Relaxed surfaces of Sr2BiScO6 (P21/c)

Miller indices refer to the conventional cell with roughly a = 5.8 Å, b = 5.9 Å, c = 10.1 Å, beta = 125.1°. A slab's termination, or an adsorbate's site, needn't be the most stable one. Unless it was free, the lattice is the bulk crystal's, which may come from another functional.

A (001) slab (4 Bi, 24 O, 4 Sc and 8 Sr atoms), relaxed in r2SCAN with the first 20 atoms held:
40
Lattice="5.7849 5.8266 0 -5.7849 5.8266 0 0 0 21.87" pbc="T T F"
O 1.239 4.16 8.223
O -4.121 7.073 8.223
O 1.664 7.073 8.223
O 1.239 9.987 8.223
Bi -2.89 2.913 8.545
Sc -5.783 5.827 8.545
Sc 0.002 5.827 8.545
Bi -2.89 8.74 8.545
O -1.235 1.667 8.867
O -1.66 4.58 8.868
O 4.125 4.58 8.868
O -1.235 7.493 8.867
O 2.465 2.805 10.593
Sr -0.038 3.106 10.593
O -5.351 5.719 10.595
O 0.434 5.719 10.595
Sr -2.847 6.02 10.596
Sr 2.938 6.02 10.596
O 2.465 8.632 10.593
Sr -0.038 8.933 10.593
O -2.507 3.035 6.497
O -2.511 8.861 6.497
O -0.401 6.021 6.551
O 5.383 6.024 6.552
Sr -0.057 2.62 6.693
Sr -2.753 5.633 6.702
Sr 3.031 5.631 6.703
Sr -0.06 8.444 6.696
O -1.322 1.583 12.288
O -1.565 4.498 12.291
O 4.221 4.496 12.291
O -1.32 7.406 12.288
Sc 2.802 2.944 12.575
Bi -5.747 5.845 12.589
Bi 0.041 5.843 12.59
Sc 2.802 8.776 12.575
O 1.251 4.184 12.867
O -4.14 7.097 12.858
O 1.647 7.095 12.86
O 1.251 10.014 12.867

A (001) slab with H2O added as an adsorbate (4 Bi, 2 H, 25 O, 4 Sc and 8 Sr atoms), relaxed in r2SCAN with the first 12 atoms held:
43
Lattice="5.7849 5.8266 0 -5.7849 5.8266 0 0 0 21.87" pbc="T T F"
O -2.507 3.035 6.501
O -2.511 8.861 6.5
O -0.401 6.021 6.554
O 5.383 6.024 6.555
Sr -0.057 2.62 6.696
Sr -2.753 5.633 6.705
Sr 3.031 5.631 6.706
Sr -0.06 8.444 6.699
O 1.239 4.16 8.227
O -4.121 7.073 8.226
O 1.664 7.073 8.226
O 1.239 9.987 8.227
Bi 2.889 2.918 8.542
Sc 0.007 5.805 8.501
Sc 0.004 11.626 8.504
Bi 2.886 8.744 8.55
O -1.214 1.723 8.896
O -1.706 4.633 8.851
O 4.066 4.637 8.852
O -1.215 7.556 8.897
O 2.483 2.855 10.619
O -5.367 5.714 10.595
O 0.401 5.761 10.588
O 2.495 8.695 10.63
Sr -0.054 3.086 10.694
Sr -2.858 5.994 10.682
Sr 2.916 5.999 10.694
Sr -0.031 8.883 10.738
O -1.347 1.574 12.337
O -1.563 4.506 12.316
O 4.212 4.506 12.357
O -1.356 7.401 12.373
Sc 2.794 2.959 12.59
Bi -5.757 5.853 12.591
Bi 0.027 5.851 12.592
Sc -2.907 2.949 12.653
O 1.251 4.222 12.89
O -4.193 7.145 12.862
O 1.586 7.144 12.861
O 1.225 10.054 12.985
H 1.857 9.518 14.63
O 2.607 8.943 14.914
H 2.202 8.091 15.116
